Relaxed surfaces of MnSiO3 (C2/c)

Miller indices refer to the conventional cell with roughly a = 9.8 Å, b = 9.2 Å, c = 5.1 Å, beta = 102.5°. A slab's termination, or an adsorbate's site, needn't be the most stable one. Unless it was free, the lattice is the bulk crystal's, which may come from another functional.

A (100) slab (16 Mn, 48 O and 16 Si atoms), relaxed in r2SCAN with the first 44 atoms held:
80
Lattice="5.3411 0 0 0 9.3 0 0 0 32.9133" pbc="T T F"
Mn 2.352 2.321 11.798
Mn 5.023 3.672 11.798
Mn 2.352 5.628 11.798
Mn 5.023 6.979 11.798
O 3.998 2.208 12.963
O 1.451 3.843 12.962
O 4.122 5.457 12.962
O 1.328 7.092 12.963
O 0.37 0.199 13.165
O 3.041 9.101 13.165
Si 4.264 0.786 13.667
Si 1.593 8.514 13.667
Si 1.458 3.864 14.588
Si 4.129 5.436 14.588
O 0.01 4.451 15.09
O 2.681 4.849 15.09
O 4.271 0.807 15.293
O 1.724 2.442 15.292
O 4.394 6.858 15.292
O 1.6 8.493 15.293
Mn 0.699 0.978 16.457
Mn 3.369 2.329 16.457
Mn 0.699 6.971 16.457
Mn 3.369 8.322 16.457
O 2.468 0.807 17.62
O 5.015 2.442 17.621
O 2.345 6.858 17.621
O 5.139 8.493 17.62
O 1.388 4.451 17.823
O 4.058 4.849 17.823
Si 5.281 3.864 18.325
Si 2.61 5.436 18.325
Si 2.475 0.786 19.247
Si 5.146 8.514 19.247
O 1.027 0.199 19.748
O 3.698 9.101 19.748
O 2.741 2.208 19.95
O 5.288 3.843 19.951
O 2.617 5.457 19.951
O 0.07 7.092 19.95
Mn 4.387 2.321 21.115
Mn 1.716 3.672 21.115
Mn 4.387 5.628 21.115
Mn 1.716 6.979 21.115
Mn 2.203 1.182 7.844
Mn 4.874 8.118 7.844
O 3.452 2.44 8.342
O 0.782 6.86 8.342
O 0.396 0.635 8.381
O 3.066 8.665 8.381
O 1.849 4.495 8.489
O 4.519 4.805 8.489
Si 3.273 3.892 8.995
Si 0.603 5.408 8.995
Si 0.327 0.774 10.012
Si 2.997 8.526 10.012
O 4.22 0.233 10.539
O 1.55 9.067 10.539
O 0.7 2.202 10.626
O 3.265 3.856 10.638
O 0.595 5.444 10.638
O 3.371 7.098 10.626
O 0.677 2.2 22.271
O 3.533 3.88 22.259
O 0.863 5.42 22.259
O 3.348 7.1 22.271
O 2.393 0.236 22.495
O 5.064 9.064 22.495
Si 0.913 0.793 22.975
Si 3.584 8.507 22.975
Si 3.575 3.912 23.901
Si 0.905 5.388 23.901
O 2.092 4.386 24.398
O 4.763 4.914 24.398
O 3.881 2.479 24.545
O 1.211 6.821 24.545
O 0.955 0.706 24.613
O 3.625 8.594 24.613
Mn 2.815 1.108 25.149
Mn 0.145 8.192 25.149
